Relaxed crystal structures

NaIn(TeO3)2 (Pbca), relaxed in r2SCAN+rVV10:
{"group": "Pbca", "cell": {"a": 8.203, "b": 13.552, "c": 10.643}, "sites": [["Na", "8c", 0.1093, 0.1408, 0.2661], ["In", "8c", 0.2066, 0.0133, 0.0025], ["Te", "8c", 0.0326, 0.0833, 0.7191], ["Te", "8c", 0.1508, 0.7442, 0.0165], ["O", "8c", 0.0017, 0.5139, 0.6271], ["O", "8c", 0.0981, 0.7326, 0.6834], ["O", "8c", 0.1032, 0.5327, 0.134], ["O", "8c", 0.1572, 0.1686, 0.046], ["O", "8c", 0.1859, 0.5577, 0.8293], ["O", "8c", 0.2363, 0.1391, 0.4727]]}

NaCuMn2O6 (Cm), relaxed in r2SCAN+rVV10:
{"group": "Cm", "cell": {"a": 4.937, "b": 8.528, "c": 5.784, "beta": 105.95}, "sites": [["Na", "2a", 0.167, 0, 0.505], ["Cu", "2a", -0.0002, 0, -0.006], ["Mn", "4b", 0.0065, 0.3329, 0.0089], ["O", "2a", 0.4017, 0, 0.1831], ["O", "2a", 0.5943, 0, 0.8268], ["O", "4b", 0.8922, 0.1696, 0.1832], ["O", "4b", 0.1243, 0.1735, 0.827]]}

NaCuGe2O6 (Cm), relaxed in r2SCAN+rVV10:
{"group": "Cm", "cell": {"a": 4.952, "b": 8.571, "c": 5.799, "beta": 105.22}, "sites": [["Na", "2a", 0.167, 0, 0.505], ["Cu", "2a", 0.0056, 0, -0.0042], ["Ge", "4b", 0.0116, 0.333, 0.0106], ["O", "2a", 0.4046, 0, 0.1862], ["O", "2a", 0.6021, 0, 0.8281], ["O", "4b", 0.8942, 0.1702, 0.1844], ["O", "4b", 0.1312, 0.1731, 0.8283]]}

NaCuMn2O6 (Cmcm), relaxed in r2SCAN+rVV10:
{"group": "Cmcm", "cell": {"a": 8.53, "b": 4.943, "c": 11.124}, "sites": [["Na", "4c", 0, 0.6856, 0.25], ["Cu", "4a", 0, 0, 0], ["Mn", "8e", 0.3325, 0, 0], ["O", "8f", 0, 0.349, 0.0893], ["O", "16h", 0.171, 0.8256, 0.0889]]}

Na2NiTi5O12 (Pm), relaxed in r2SCAN+rVV10:
{"group": "Pm", "cell": {"a": 8.842, "b": 3.799, "c": 8.057, "beta": 113.12}, "sites": [["Na", "1b", 0.072, 0.5, 0.43], ["Na", "1a", 0.5066, 0, 0.5747], ["Ni", "1a", -0.0008, 0, 0.1439], ["Ti", "1a", 0.3277, 0, 0.1699], ["Ti", "1a", 0.6822, 0, 0.1843], ["Ti", "1b", 0.0657, 0.5, 0.8801], ["Ti", "1b", 0.4058, 0.5, 0.8903], ["Ti", "1b", 0.7491, 0.5, 0.9016], ["O", "1b", -0.0232, 0.5, 0.0864], ["O", "1b", 0.3074, 0.5, 0.0922], ["O", "1b", 0.6474, 0.5, 0.1022], ["O", "1a", 0.0983, 0, 0.946], ["O", "1a", 0.4292, 0, 0.9534], ["O", "1a", 0.7496, 0, 0.9512], ["O", "1a", 0.2373, 0, 0.3295], ["O", "1a", 0.5511, 0, 0.316], ["O", "1a", 0.8914, 0, 0.3239], ["O", "1b", 0.1869, 0.5, 0.7363], ["O", "1b", 0.519, 0.5, 0.7409], ["O", "1b", 0.8457, 0.5, 0.7372]]}

NaCuMn2O6 (P63/mcm), relaxed in r2SCAN+rVV10:
{"group": "P6_3/mcm", "cell": {"a": 4.923, "c": 11.204}, "sites": [["Na", "2a", 0, 0, 0.25], ["Cu", "2b", 0, 0, 0], ["Mn", "4d", "1/3", "2/3", 0], ["O", "12k", 0.344, 0, 0.0887]]}

NaCuMn2O6 (Cmcm), relaxed in r2SCAN+rVV10:
{"group": "Cmcm", "cell": {"a": 8.613, "b": 4.957, "c": 19.597}, "sites": [["Na", "8g", 0.3372, 0.6598, 0.25], ["Cu", "8f", 0, -0.0002, 0.1107], ["Mn", "16h", 0.3339, 0.0014, 0.1108], ["O", "8f", 0, 0.3422, 0.1641], ["O", "16h", 0.1743, 0.8303, 0.1642], ["O", "8f", 0, 0.6546, 0.0636], ["O", "16h", 0.1735, 0.1741, 0.0636]]}
